Relaxed point defects in BaGeLi2S4 (I-42m)

Each is one defect in a periodic cell, named by the atoms that it adds and removes. Nearby atoms may have rearranged, and its site needn't be the most stable one. Unless it was free, the lattice is the bulk crystal's, which may come from another functional.

S in place of one Li atom (Ba6Ge6Li11S25, charge -1), loosely relaxed in r2SCAN:
48
Lattice="-6.6682 0 8.1414 -6.6682 0 -8.1414 -3.3341 -10.0022 -4.0707" pbc="T T T"
S -8.752 -8.913 -9.304
S -9.663 -7.053 -9.224
Ba -6.776 -6.555 -8.264
S -11.375 -8.885 -6.766
S -8.672 -4.445 -6.832
Li -9.936 -6.687 -6.695
Li -6.707 -9.924 -6.112
Li -6.637 -3.315 -6.085
S -8.095 -7.895 -5.566
S -11.861 -5.512 -5.602
S -5.435 -5.425 -5.397
S -7.994 -1.36 -5.347
Ge -6.798 -6.723 -4.199
Ge -13.216 -6.587 -4.217
Ba -10.061 -3.393 -4.065
Ba -9.987 -9.957 -4.042
Ba -3.36 -9.88 -4.045
Ba -3.363 -3.444 -4.017
Ge -6.798 -0.184 -3.932
S -5.692 -8.172 -2.982
S -12.085 -7.902 -2.801
S -7.969 -5.41 -2.825
S -5.43 -1.377 -2.703
Li -10.018 -6.64 -1.998
Li -6.721 -3.351 -1.961
Li -13.246 -3.168 -1.962
Li -10.072 0 -1.964
S -8.769 -8.694 -1.269
S -8.743 -2.036 -1.25
S -2.076 -1.96 -1.283
S -11.274 -4.555 -1.231
S -4.657 -4.468 -1.241
Ba -6.484 -6.746 -0.157
Ge -10.049 -9.962 0.014
Ge -3.347 -3.239 0.03
Ge -9.973 -3.321 0.06
S -11.332 -8.664 1.265
S -8.685 -4.646 1.279
S -11.26 -2.012 1.335
S -4.666 -2.028 1.357
Li -10.01 -6.653 1.969
Li -9.875 -0.015 1.99
Li -3.456 -0.065 2.081
Li -6.664 -3.448 2.151
S -7.933 -7.884 2.762
S -7.964 -1.288 2.82
S -7.555 -5.015 5.069
S -5.391 -1.199 5.379

S in place of one Li atom (Ba6Ge6Li11S25, charge -3), loosely relaxed in r2SCAN:
48
Lattice="-6.6682 0 8.1414 -6.6682 0 -8.1414 -3.3341 -10.0022 -4.0707" pbc="T T T"
Ba -9.928 -9.819 -12.009
S -7.988 -9.476 -9.437
S -10.057 -7.346 -8.618
Ba -6.988 -6.763 -8.378
Ge -9.945 -9.584 -8.119
S -8.692 -4.429 -6.869
S -11.56 -8.982 -6.462
Li -10.113 -6.762 -6.336
Li -6.748 -9.914 -6.235
Li -6.718 -3.204 -6.116
S -8.073 -7.855 -5.484
S -11.979 -5.347 -5.463
S -5.453 -5.342 -5.442
S -7.924 -1.044 -5.284
Ge -13.295 -6.583 -4.154
Ge -6.76 -6.632 -4.197
Ba -9.948 -9.964 -4.062
Ba -9.965 -3.249 -4.095
Ba -3.456 -3.219 -4.06
S -5.619 -8.039 -2.983
S -12.005 -7.886 -2.884
S -7.952 -5.343 -2.826
S -5.511 -1.147 -2.66
Li -9.978 -6.665 -2.075
Li -6.682 -9.992 -2.041
Li -13.328 -3.279 -2.011
Li -6.74 -3.176 -2.035
Li -10.163 -0.061 -1.859
S -11.303 -4.712 -1.401
S -4.731 -4.334 -1.312
S -2.027 -1.916 -1.281
S -8.713 -8.705 -1.25
S -8.789 -2.1 -1.228
Ba -6.398 -6.783 -0.063
Ge -10.014 -3.524 -0.063
Ge -10.017 -9.972 0.018
Ge -3.34 -3.206 -0.026
S -11.31 -8.671 1.243
S -8.692 -4.724 1.238
S -11.287 -2.221 1.166
S -4.589 -1.979 1.351
Li -9.681 -0.406 1.613
Li -6.626 -3.397 1.949
Li -10.045 -6.638 2.003
S -7.992 -7.862 2.781
S -7.825 -1.38 2.787
S -7.841 -5.185 5.188
S -5.428 -1.243 5.42

S in place of one Li atom (Ba6Ge6Li11S25, charge +2, atomic moments summing to 0.7 μB), loosely relaxed in r2SCAN:
48
Lattice="-6.6682 0 8.1414 -6.6682 0 -8.1414 -3.3341 -10.0022 -4.0707" pbc="T T T"
S -8.938 -8.672 -9.621
S -8.746 -4.659 -6.89
S -11.295 -8.669 -6.821
Li -6.704 -3.321 -6.161
Li -13.35 -9.98 -6.096
Li -9.982 -6.655 -6.052
S -5.35 -5.333 -5.397
S -8.009 -1.272 -5.384
S -12.067 -5.41 -5.288
S -7.806 -7.969 -5.23
Ge -13.318 -6.749 -4.051
Ge -6.679 -6.464 -4.108
Ba -10.012 -3.359 -4.055
Ge -6.825 -0.012 -4.039
S -5.335 -1.124 -2.894
S -12.06 -8.005 -2.73
S -5.267 -7.884 -2.723
S -14.583 -5.441 -2.742
S -7.92 -5.331 -2.731
Li -6.716 -3.171 -2.066
Li -3.234 0.001 -2.07
Li -10.01 -6.681 -2.018
Li -13.291 -3.28 -2.042
S -3.55 -7.026 -1.841
S -8.671 -8.695 -1.306
S -11.29 -4.609 -1.274
S -4.782 -4.454 -1.324
S -2.073 -2.102 -1.322
S -8.748 -2.001 -1.261
Ge -9.963 -9.99 -0.031
Ba -13.307 -6.695 0.012
Ge -3.365 -3.357 -0.016
Ge -10.015 -3.311 0.012
Ba -6.606 -0.009 0.013
Ba -6.693 -6.598 0.077
S -11.243 -8.715 1.259
S -8.752 -4.587 1.316
S -4.622 -2.103 1.307
S -11.304 -2.029 1.301
Li -9.768 -0.175 1.789
Li -9.97 -6.671 2.025
Li -6.66 -3.353 2.024
Li -3.473 -0.18 2.229
S -7.971 -7.968 2.816
S -7.878 -1.311 2.778
Ba -9.988 -3.313 4.075
S -5.347 -1.261 5.326
Ba -6.682 -0.098 8.014

S in place of one Li atom (Ba6Ge6Li11S25, charge -2, atomic moments summing to 0.6 μB), relaxed in r2SCAN:
48
Lattice="-6.6682 0 8.1414 -6.6682 0 -8.1414 -3.3341 -10.0022 -4.0707" pbc="T T T"
S -8.237 -9.243 -9.665
S -9.907 -7.49 -8.656
Ba -6.865 -6.732 -8.315
Ge -10.064 -9.696 -8.068
S -8.696 -4.468 -6.869
S -11.567 -8.956 -6.478
Li -10.046 -6.743 -6.311
Li -6.715 -9.934 -6.178
Li -6.706 -3.217 -6.109
S -8.042 -7.885 -5.472
S -11.986 -5.369 -5.463
S -5.456 -5.357 -5.456
S -7.966 -1.08 -5.297
Ge -6.747 -6.64 -4.178
Ba -9.937 -9.985 -4.066
Ge -13.296 -6.608 -4.144
Ba -9.985 -3.273 -4.083
Ba -3.403 -3.334 -4.052
Ba -3.348 -9.886 -4.017
S -5.582 -8.02 -2.951
S -11.968 -7.884 -2.878
S -7.949 -5.34 -2.823
S -5.46 -1.14 -2.76
Li -9.972 -6.635 -2.053
Li -6.725 -3.19 -2.054
Li -6.701 -9.98 -2.045
Li -13.331 -3.292 -2.017
Li -10.181 -0.062 -1.864
S -8.72 -8.699 -1.258
S -11.292 -4.652 -1.327
S -4.731 -4.376 -1.3
S -2.063 -1.969 -1.312
S -8.772 -2.075 -1.223
Ba -6.424 -6.759 -0.073
Ge -10.024 -9.979 0
Ge -10.005 -3.442 0.002
Ge -3.352 -3.239 -0.015
S -11.317 -8.681 1.239
S -8.687 -4.692 1.267
S -11.265 -2.119 1.251
S -4.594 -1.99 1.347
Li -9.678 -0.205 1.655
Li -10.035 -6.644 1.992
Li -6.631 -3.379 1.972
S -7.985 -7.875 2.768
S -7.88 -1.347 2.784
S -7.824 -5.242 5.246
S -5.433 -1.259 5.389

S in place of one Ba atom (Ba5Ge6Li12S25, charge +2), loosely relaxed in r2SCAN:
48
Lattice="-6.6682 0 8.1414 -6.6682 0 -8.1414 -3.3341 -10.0022 -4.0707" pbc="T T T"
S -8.841 -8.784 -9.657
Ba -6.651 -6.644 -8.098
S -11.348 -8.725 -6.924
S -8.834 -4.694 -6.907
Li -6.747 -3.267 -6.334
Li -9.99 -6.746 -6.103
Li -6.34 -9.889 -5.933
S -8.041 -1.357 -5.454
S -7.901 -7.992 -5.437
S -12.263 -5.649 -5.357
S -5.402 -5.3 -5.419
S -14.938 -8.249 -4.748
Ge -6.65 -6.655 -4.197
Ba -10.09 -3.439 -4.139
Ge -6.91 -0.197 -4.052
Ge -13.339 -6.659 -3.755
S -16.091 -9.254 -3.408
S -5.304 -7.966 -2.928
S -7.928 -5.447 -2.856
S -5.371 -1.182 -2.884
S -12.065 -8.027 -2.637
S -14.658 -5.364 -2.621
Li -6.673 -3.336 -2.197
Li -3.491 -6.464 -2.108
Li -9.972 -0.238 -2.072
Li -9.97 -6.675 -1.992
Li -13.247 -3.068 -1.821
S -8.646 -8.716 -1.416
S -4.703 -4.549 -1.371
S -11.296 -4.621 -1.303
S -8.667 -2.14 -1.329
S -2.037 -2.026 -1.253
Ge -9.91 -9.981 -0.07
Ba -6.685 -6.633 -0.105
Ge -3.354 -3.328 -0.069
Ge -9.999 -3.356 -0.035
Ba -6.629 -0.037 -0.036
S -11.155 -8.655 1.184
S -11.29 -2.002 1.197
S -8.759 -4.645 1.31
S -4.668 -2.142 1.264
Li -3.302 -0.087 1.832
Li -10.175 -6.593 1.966
Li -6.711 -3.364 1.991
Li -9.844 -0.171 1.985
S -7.865 -1.301 2.752
Ba -9.959 -3.263 4.081
S -5.305 -1.245 5.269

S in place of one Ba atom (Ba5Ge6Li12S25, charge -2), loosely relaxed in r2SCAN:
48
Lattice="-6.6682 0 8.1414 -6.6682 0 -8.1414 -3.3341 -10.0022 -4.0707" pbc="T T T"
S -8.7 -8.717 -9.272
Ba -6.717 -6.575 -8.165
S -8.75 -4.628 -6.75
S -11.272 -8.743 -6.725
Li -6.711 -3.144 -6.221
Li -6.51 -9.648 -6.088
Li -10.015 -6.678 -6.076
S -12.056 -5.389 -5.394
S -7.961 -7.825 -5.334
S -5.423 -5.328 -5.349
S -7.897 -1.369 -5.054
Ba -9.941 -9.994 -4.064
Ge -13.355 -6.681 -4.133
Ge -6.64 -6.628 -4.007
Ba -10.02 -3.338 -4.019
Ge -6.61 -0.009 -3.921
S -12.07 -7.911 -2.806
S -5.319 -7.884 -2.781
S -7.953 -5.379 -2.703
S -5.257 -1.24 -2.63
Li -3.232 -6.816 -2.205
Li -13.448 -9.939 -2.143
Li -13.192 -3.289 -2.002
Li -6.65 -3.32 -2.046
Li -9.999 -6.755 -1.892
Li -10.148 -0.057 -1.884
S -8.576 -8.828 -1.439
S -4.569 -4.746 -1.319
S -11.248 -4.604 -1.257
S -1.978 -2.29 -1.285
S -8.708 -2.065 -1.234
S -1.807 -0.462 -0.334
Ge -9.957 -9.981 -0.125
Ba -6.655 -6.781 0.007
Ge -3.395 -3.474 0.041
Ge -10.001 -3.314 0.07
S -11.211 -8.496 0.903
S -8.732 -4.667 1.305
S -4.646 -2.16 1.273
S -11.304 -2.012 1.27
Li -3.007 -0.187 1.717
Li -6.71 -3.363 2.035
Li -10.045 -6.763 2.162
S -7.96 -1.268 2.706
S -8.002 -7.981 2.826
Ba -10.038 -3.29 4.013
S -7.913 -5.336 5.307
S -5.435 -1.275 5.278

S in place of one Ba atom (Ba5Ge6Li12S25, charge -4), loosely relaxed in r2SCAN:
48
Lattice="-6.6682 0 8.1414 -6.6682 0 -8.1414 -3.3341 -10.0022 -4.0707" pbc="T T T"
S -8.755 -8.779 -9.241
Ba -6.782 -6.612 -8.112
S -8.798 -4.662 -6.828
S -11.296 -8.749 -6.722
Li -6.988 -2.886 -6.643
Li -10.003 -6.68 -6.14
Li -13.313 -9.969 -5.919
S -7.894 -8.005 -5.383
Li -5.484 -9.239 -5.309
S -12.141 -5.444 -5.333
S -5.446 -5.389 -5.302
S -8.058 -1.261 -5.204
Ba -10.026 -3.405 -4.166
Ge -13.431 -6.725 -4.048
Ge -6.719 -6.686 -4.031
Ba -3.416 -3.355 -3.921
Ge -6.709 -0.079 -3.946
S -5.416 -8.074 -2.916
S -12.116 -7.972 -2.759
S -14.741 -5.503 -2.752
S -8.12 -5.504 -2.758
S -5.554 -1.454 -2.659
Li -3.448 -6.855 -2.093
Li -13.447 -9.986 -2.024
Li -6.751 -3.547 -1.964
Li -10.144 -6.844 -1.738
Li -12.924 -2.491 -1.585
S -8.679 -8.839 -1.55
S -4.859 -4.96 -1.28
S -11.388 -4.505 -1.232
S -8.747 -2.126 -1.216
Ge -3.317 -3.356 -0.302
S -1.204 -1.226 -0.261
Ge -9.965 -9.996 -0.047
Ba -6.791 -6.902 0.004
Ba -6.641 -0.061 -0.001
Ge -10.047 -3.338 0.112
S -10.962 -8.224 0.879
S -4.707 -2.204 1.223
S -8.737 -4.67 1.33
S -11.275 -2.055 1.404
Li -3.268 -0.216 1.711
Li -6.698 -3.355 2.006
Li -9.936 -6.642 2.302
S -7.971 -1.255 2.73
S -8.014 -8.044 2.871
S -5.025 -1.074 5.101
S -8.26 -1.424 5.824

S in place of one Ba atom (Ba5Ge6Li12S25, charge +1, atomic moments summing to 0.7 μB), loosely relaxed in r2SCAN:
48
Lattice="-6.6682 0 8.1414 -6.6682 0 -8.1414 -3.3341 -10.0022 -4.0707" pbc="T T T"
S -8.807 -8.78 -9.682
Ba -6.652 -6.651 -8.088
S -11.336 -8.733 -6.945
S -8.83 -4.676 -6.916
Li -6.718 -3.283 -6.301
Li -10.003 -6.73 -6.118
Li -6.363 -9.87 -5.918
S -8.034 -1.36 -5.469
S -7.939 -7.969 -5.418
S -12.227 -5.627 -5.375
S -5.422 -5.32 -5.386
S -14.819 -8.199 -4.831
Ge -6.693 -6.645 -4.141
Ba -10.099 -3.413 -4.147
Ge -6.884 -0.177 -4.1
Ge -13.317 -6.657 -3.785
S -16.012 -9.225 -3.486
S -5.393 -7.939 -2.877
S -5.373 -1.176 -2.898
S -7.985 -5.399 -2.844
S -12.043 -8.007 -2.636
S -14.63 -5.358 -2.639
Li -3.479 -6.508 -2.155
Li -6.685 -3.331 -2.187
Li -9.981 -6.684 -1.97
Li -10.002 -0.225 -2.036
Li -13.256 -3.075 -1.807
S -8.661 -8.74 -1.408
S -4.688 -4.561 -1.382
S -11.291 -4.617 -1.284
S -8.679 -2.138 -1.296
S -2.049 -2.012 -1.269
Ge -9.93 -9.99 -0.06
Ba -6.685 -6.655 -0.139
Ge -3.356 -3.321 -0.086
Ge -9.987 -3.381 0.013
Ba -6.634 -0.025 -0.038
S -11.188 -8.665 1.177
S -4.676 -2.137 1.243
S -8.731 -4.706 1.308
S -11.258 -2.068 1.261
Li -3.311 -0.068 1.839
Li -10.163 -6.651 2.041
Li -6.717 -3.374 1.978
Li -9.865 -0.163 1.975
S -7.874 -1.304 2.739
Ba -9.958 -3.274 4.067
S -5.328 -1.256 5.281

S in place of one Ba atom (Ba5Ge6Li12S25, charge -1, atomic moments summing to 0.6 μB), loosely relaxed in r2SCAN:
48
Lattice="-6.6682 0 8.1414 -6.6682 0 -8.1414 -3.3341 -10.0022 -4.0707" pbc="T T T"
S -8.673 -8.695 -9.294
Ge -9.966 -9.989 -8.08
S -11.292 -8.767 -6.773
S -8.741 -4.644 -6.782
Li -6.662 -3.21 -6.215
Li -6.705 -9.784 -6.106
Li -10.027 -6.708 -6.094
S -12.026 -5.373 -5.377
S -5.415 -5.349 -5.366
S -7.966 -7.869 -5.304
S -7.907 -1.288 -5.262
Ba -10.014 -9.982 -4.064
Ge -13.343 -6.66 -4.123
Ba -9.965 -3.308 -4.05
Ge -6.637 -6.63 -4.014
S -12.064 -7.899 -2.789
S -5.315 -7.857 -2.756
S -14.566 -5.316 -2.815
S -7.927 -5.361 -2.722
S -5.331 -1.275 -2.699
Li -13.461 -9.948 -2.174
Li -3.203 -6.795 -2.197
Li -13.11 -3.355 -2.063
Li -9.975 -6.695 -2.026
Li -6.653 -3.329 -2.005
Li -10.169 -0.054 -1.87
S -8.683 -8.764 -1.366
S -4.555 -4.674 -1.333
S -11.204 -4.638 -1.28
S -8.707 -2.068 -1.255
S -1.835 -2.258 -1.158
S -1.664 -0.447 -0.265
Ba -6.666 -6.75 0.03
Ba -13.329 -6.623 -0.002
Ge -3.409 -3.453 0.076
Ge -9.991 -3.327 0.056
S -11.301 -8.693 1.144
S -11.307 -2.028 1.244
S -8.721 -4.662 1.309
S -4.629 -2.085 1.266
Li -3.158 -0.026 1.777
Li -6.7 -3.351 2.057
Li -10.037 -6.784 2.155
S -7.975 -1.269 2.718
S -7.992 -7.963 2.839
Ba -10.032 -3.304 3.986
Ge -6.661 -0.013 4.006
S -5.409 -1.31 5.269

S in place of one Ba atom (Ba5Ge6Li12S25, charge -3, atomic moments summing to 0.6 μB), loosely relaxed in r2SCAN:
48
Lattice="-6.6682 0 8.1414 -6.6682 0 -8.1414 -3.3341 -10.0022 -4.0707" pbc="T T T"
S -8.772 -8.779 -9.298
Ba -6.787 -6.638 -8.154
S -11.296 -8.747 -6.753
S -8.823 -4.725 -6.703
Li -6.844 -3.101 -6.372
Li -13.334 -9.957 -5.973
Li -10.015 -6.74 -6.047
Li -5.574 -9.371 -5.395
S -7.89 -8.024 -5.388
S -5.47 -5.364 -5.372
S -12.116 -5.426 -5.35
S -8.049 -1.32 -5.171
Ge -13.42 -6.714 -4.09
Ge -6.699 -6.686 -4.074
Ba -3.431 -3.339 -4.056
Ba -10.057 -3.389 -4.05
Ge -6.698 -0.075 -3.966
S -5.348 -8.041 -2.967
S -12.097 -7.954 -2.792
S -8.022 -5.468 -2.749
S -5.503 -1.411 -2.683
Li -3.359 -6.852 -2.174
Li -13.446 -9.954 -2.062
Li -6.712 -3.453 -2.02
Li -10.107 -6.751 -1.833
S -8.613 -8.761 -1.572
Li -13.037 -2.555 -1.6
S -4.7 -4.799 -1.325
S -8.743 -2.11 -1.251
S -11.385 -4.517 -1.241
Ge -9.894 -9.901 -0.14
S -1.555 -1.582 -0.124
Ba -6.68 -6.795 -0.012
Ge -3.332 -3.369 0.025
Ba -6.646 -0.059 -0.026
Ge -10.044 -3.315 0.076
S -11.006 -8.288 0.894
S -8.731 -4.644 1.296
S -11.297 -2.009 1.324
S -4.747 -2.188 1.352
Li -3.223 -0.166 1.782
Li -6.737 -3.351 2.105
Li -9.938 -6.64 2.216
S -7.997 -8.007 2.8
S -7.951 -1.203 2.753
S -5.135 -1.062 5.143
S -8.051 -5.471 5.34
S -8.434 -1.558 5.931

Li in place of one S atom (Ba6Ge6Li13S23, charge +1), relaxed in r2SCAN:
48
Lattice="-6.6682 0 8.1414 -6.6682 0 -8.1414 -3.3341 -10.0022 -4.0707" pbc="T T T"
Ge -9.788 -9.722 -8.405
Ba -6.589 -6.598 -7.937
S -11.231 -8.669 -6.911
S -8.78 -4.637 -6.812
Li -13.294 -9.975 -6.165
Li -10.043 -6.683 -6.097
Li -6.74 -3.296 -5.953
S -7.918 -7.906 -5.334
S -7.921 -1.228 -5.316
S -12.116 -5.411 -5.189
S -5.333 -5.388 -5.22
Ba -9.889 -9.958 -4.147
Ge -13.383 -6.727 -3.986
Ge -6.681 -6.66 -3.99
Ba -9.965 -3.277 -4.038
Ba -3.349 -3.236 -4.048
S -5.366 -1.155 -2.879
S -5.408 -7.982 -2.718
S -7.949 -5.371 -2.715
S -12.283 -8.115 -2.605
S -14.766 -5.655 -2.575
Li -14.811 -8.22 -2.263
Li -3.78 -6.301 -2.329
Li -6.698 -3.163 -2.089
Li -3.354 -0.024 -2.086
Li -9.981 -6.672 -1.956
Li -13.333 -3.374 -2.043
S -8.731 -8.719 -1.276
S -11.29 -4.629 -1.29
S -2.076 -2.161 -1.34
S -4.778 -4.487 -1.225
S -8.764 -1.981 -1.131
Ge -3.365 -3.333 0.04
Ba -0.2 -0.18 -0.022
Ba -6.692 -6.693 0.077
Ge -10.037 -3.374 0.051
S -11.288 -8.769 1.301
S -11.362 -2.097 1.317
S -4.598 -2.036 1.333
S -8.77 -4.652 1.351
Li -9.567 -0.516 1.377
Li -6.643 -3.356 1.977
Li -10.007 -6.733 2.133
Li -3.312 -0.032 2.16
S -7.841 -1.368 2.774
S -8.031 -8.069 2.984
Ge -6.652 -0.02 4.076
S -5.385 -1.277 5.394

Li in place of one S atom (Ba6Ge6Li13S23, charge +3), loosely relaxed in r2SCAN:
48
Lattice="-6.6682 0 8.1414 -6.6682 0 -8.1414 -3.3341 -10.0022 -4.0707" pbc="T T T"
Ba -6.712 -6.729 -8.158
S -11.237 -8.758 -6.698
S -8.611 -4.61 -6.75
Li -9.905 -6.596 -5.982
Li -6.508 -3.487 -5.951
S -7.879 -7.99 -5.393
S -7.845 -1.324 -5.289
S -12.026 -5.494 -5.242
S -5.079 -5.556 -5.125
Ge -6.611 -6.819 -4.058
Ge -13.357 -6.741 -3.995
Ba -9.964 -3.424 -3.964
Ge -6.967 -0.4 -3.602
S -12.136 -8.053 -2.69
S -5.223 -8.027 -2.747
S -14.762 -5.559 -2.713
S -7.783 -5.478 -2.739
S -5.288 -1.318 -2.681
Li -4.752 -5.709 -2.564
Li -13.327 -3.456 -2.064
Li -9.971 -6.706 -2.007
Li -6.734 -3.31 -1.863
Li -10.092 -0.058 -1.922
Li -3.224 -0.006 -1.928
Li -6.596 -9.937 -1.818
S -2.068 -2.155 -1.305
S -8.678 -8.682 -1.191
S -11.249 -4.687 -1.204
S -8.709 -2.004 -1.201
S -4.878 -4.364 -0.8
Ba -13.355 -0.251 -0.067
Ge -9.969 -3.369 0.046
Ba -6.629 -6.735 0.143
Ba -6.494 -0.003 0.146
Ge -3.252 -3.263 0.202
S -11.283 -8.81 1.266
S -8.667 -4.628 1.312
S -11.255 -2.089 1.358
Li -9.973 -6.736 1.528
S -4.39 -1.933 1.536
Li -9.633 -0.301 1.695
Li -6.443 -3.408 1.863
S -7.753 -1.378 2.726
S -8.042 -8.001 2.868
Ba -9.806 -3.217 4.032
Ge -6.607 -0.054 4.084
Li -9.719 -6.91 4.198
S -5.369 -1.355 5.389

Li in place of one S atom (Ba6Ge6Li13S23, charge -1), loosely relaxed in r2SCAN:
48
Lattice="-6.6682 0 8.1414 -6.6682 0 -8.1414 -3.3341 -10.0022 -4.0707" pbc="T T T"
Ge -9.765 -9.737 -8.478
Ba -6.65 -6.695 -8.012
S -11.202 -8.674 -6.983
S -8.686 -4.539 -6.911
Li -10.027 -6.599 -6.25
Li -13.334 -9.911 -6.087
Li -6.709 -3.279 -6.059
S -11.917 -5.192 -5.827
S -7.913 -1.246 -5.372
S -7.966 -7.946 -5.338
S -5.406 -5.4 -5.308
Ba -10.043 -3.318 -4.16
Ba -10.07 -9.93 -4.113
Ge -6.712 -6.665 -4.028
Ge -13.009 -6.398 -3.959
Ba -3.332 -3.409 -3.99
S -5.361 -1.177 -2.937
S -5.395 -7.942 -2.752
S -8.012 -5.408 -2.754
Li -14.6 -7.986 -2.68
S -14.933 -5.603 -2.394
S -12.218 -8.34 -2.33
Li -6.737 -3.159 -2.181
Li -6.595 -9.983 -1.964
Li -13.477 -3.501 -1.993
Li -3.378 -0.057 -2.041
Li -10.139 -6.837 -1.911
Li -3.742 -6.394 -1.908
S -2.076 -2.08 -1.369
S -8.715 -8.793 -1.25
S -11.323 -4.658 -1.312
S -8.758 -2.048 -1.258
S -4.848 -4.421 -1.248
Ge -10.042 -3.374 -0.011
Ge -3.375 -3.282 -0.014
Ba -0.092 -0.114 -0.031
Ba -6.727 -6.686 0.084
S -4.549 -1.866 1.218
S -11.26 -8.798 1.331
S -8.795 -4.641 1.311
S -11.319 -2.096 1.3
Li -6.54 -3.319 1.761
Li -9.685 -0.491 2.049
Li -9.943 -6.761 2.186
S -7.78 -1.553 2.896
S -7.897 -7.936 3.021
Ge -6.638 -0.085 4.115
S -5.352 -1.305 5.451

Li in place of one S atom (Ba6Ge6Li13S23, charge +2, atomic moments summing to 0.6 μB), relaxed in r2SCAN:
48
Lattice="-6.6682 0 8.1414 -6.6682 0 -8.1414 -3.3341 -10.0022 -4.0707" pbc="T T T"
Ge -9.927 -9.996 -8.061
Ba -6.758 -6.782 -8.145
Ba -6.691 -0.267 -8.147
S -11.232 -8.769 -6.728
S -8.666 -4.669 -6.723
Li -10.011 -6.683 -5.996
Li -6.58 -3.427 -5.923
S -7.871 -7.998 -5.36
S -7.833 -1.328 -5.253
S -12.064 -5.447 -5.192
S -5.082 -5.549 -5.103
Ge -6.611 -6.813 -4.035
Ge -13.383 -6.743 -3.986
Ba -9.933 -3.397 -3.944
S -12.143 -8.063 -2.7
S -5.218 -8.018 -2.724
S -14.798 -5.582 -2.691
S -7.777 -5.473 -2.715
S -5.289 -1.274 -2.719
Li -4.732 -5.715 -2.534
Li -9.978 -6.727 -2.008
Li -13.308 -3.484 -2.046
Li -6.711 -3.208 -1.982
Li -10.012 -0.062 -1.99
Li -3.263 -0.081 -1.943
Li -6.525 -9.983 -1.779
S -2.018 -2.201 -1.258
S -8.676 -8.698 -1.197
S -11.26 -4.725 -1.172
S -8.728 -2.042 -1.177
S -4.919 -4.323 -0.811
Ge -9.974 -3.391 0.071
Ba -6.513 -0.037 0.06
Ba -6.615 -6.748 0.166
Ge -3.261 -3.285 0.22
S -11.296 -8.829 1.272
S -8.686 -4.648 1.356
S -11.258 -2.118 1.386
Li -9.996 -6.743 1.527
S -4.394 -1.936 1.541
Li -9.65 -0.314 1.688
Li -6.463 -3.398 1.877
S -7.76 -1.375 2.72
S -8.051 -8.01 2.873
Ba -9.836 -3.185 4.082
Ge -6.605 -0.061 4.087
Li -9.75 -6.921 4.189
S -5.368 -1.357 5.399

Li in place of one Ba atom (Ba5Ge6Li13S24, charge -1), relaxed in r2SCAN:
48
Lattice="-6.6682 0 8.1414 -6.6682 0 -8.1414 -3.3341 -10.0022 -4.0707" pbc="T T T"
S -8.716 -8.704 -9.325
Ba -6.663 -6.67 -8.121
S -8.714 -4.59 -6.853
S -11.297 -8.738 -6.787
Li -6.691 -3.221 -6.187
Li -6.652 -9.987 -6.057
Li -10 -6.675 -6.143
S -12.071 -5.405 -5.382
S -5.4 -5.364 -5.35
S -7.951 -7.929 -5.344
S -7.952 -1.291 -5.267
Ba -10.006 -9.998 -4.075
Ge -13.369 -6.686 -4.095
Ge -6.634 -6.687 -4.051
Ba -10.005 -3.334 -4.062
Ba -3.351 -3.292 -4.081
Ge -6.67 -0.001 -4.026
S -5.323 -8 -2.855
S -12.071 -7.935 -2.788
S -14.614 -5.377 -2.802
S -7.927 -5.406 -2.76
S -5.383 -1.275 -2.715
Li -13.472 -9.965 -2.155
Li -3.297 -6.775 -2.149
Li -9.999 -6.669 -2.043
Li -13.337 -3.322 -1.978
Li -6.658 -3.339 -2.038
Li -10.054 -0.014 -1.954
S -8.701 -8.748 -1.334
S -11.279 -4.619 -1.286
S -4.573 -4.62 -1.295
S -8.723 -2.078 -1.273
S -1.999 -2.008 -1.27
Ba -6.655 -6.711 -0.008
Ge -10.036 -3.317 0.028
Ge -3.302 -3.31 -0.023
S -11.349 -2.003 1.219
S -11.253 -8.745 1.29
S -8.749 -4.626 1.299
S -4.604 -2.058 1.271
Li -3.205 -0.032 1.92
Li -6.683 -3.344 2.004
Li -10.011 -6.707 2.145
S -7.969 -1.262 2.735
S -8.004 -7.994 2.821
Ge -6.672 -0.001 4.02
S -5.432 -1.274 5.357
Li -6.798 -0.124 7.212

Li in place of one Ge atom (Ba6Ge5Li13S24, charge -3), relaxed in r2SCAN:
48
Lattice="-6.6682 0 8.1414 -6.6682 0 -8.1414 -3.3341 -10.0022 -4.0707" pbc="T T T"
S -8.608 -8.654 -9.585
Ba -6.741 -6.751 -8.21
Ba -6.667 0 -7.96
S -8.777 -4.723 -6.856
S -11.391 -8.652 -6.719
Li -13.298 -9.895 -6.107
Li -10.116 -6.752 -6.139
Li -6.78 -3.286 -6.13
S -8.049 -1.378 -5.513
S -7.918 -7.926 -5.363
S -5.392 -5.361 -5.37
S -12.098 -5.29 -5.358
Ge -13.339 -6.62 -4.079
Ge -6.664 -6.643 -4.074
Ba -9.936 -3.266 -4.137
Li -6.673 -0.014 -4.079
Ba -3.412 -3.257 -4.001
S -11.973 -7.875 -2.85
S -5.412 -7.923 -2.777
S -7.933 -5.363 -2.775
S -5.29 -1.368 -2.633
Li -13.369 -9.895 -2.062
Li -9.965 -6.645 -2.077
Li -3.219 -6.75 -2.03
Li -13.281 -3.323 -2.049
Li -6.557 -3.284 -2.028
Li -3.379 -0.105 -2.03
S -8.718 -8.737 -1.319
S -4.562 -4.724 -1.288
S -11.285 -4.641 -1.29
S -8.746 -2.084 -1.307
S -1.967 -2.124 -1.234
Ba -6.668 0 -0.188
Ge -10.005 -9.991 -0.012
Ge -10.006 -3.355 -0.01
Ge -3.332 -3.386 -0.007
Ba -6.598 -6.744 0.059
S -4.688 -2.121 1.224
S -11.275 -8.734 1.305
S -8.727 -4.628 1.284
S -11.252 -2.085 1.297
Li -6.72 -3.32 2.025
Li -3.289 -0.118 2.016
Li -10.035 -6.644 2.058
S -8.031 -7.88 2.835
S -7.962 -1.253 2.767
S -7.906 -5.285 5.336
S -5.382 -1.245 5.363
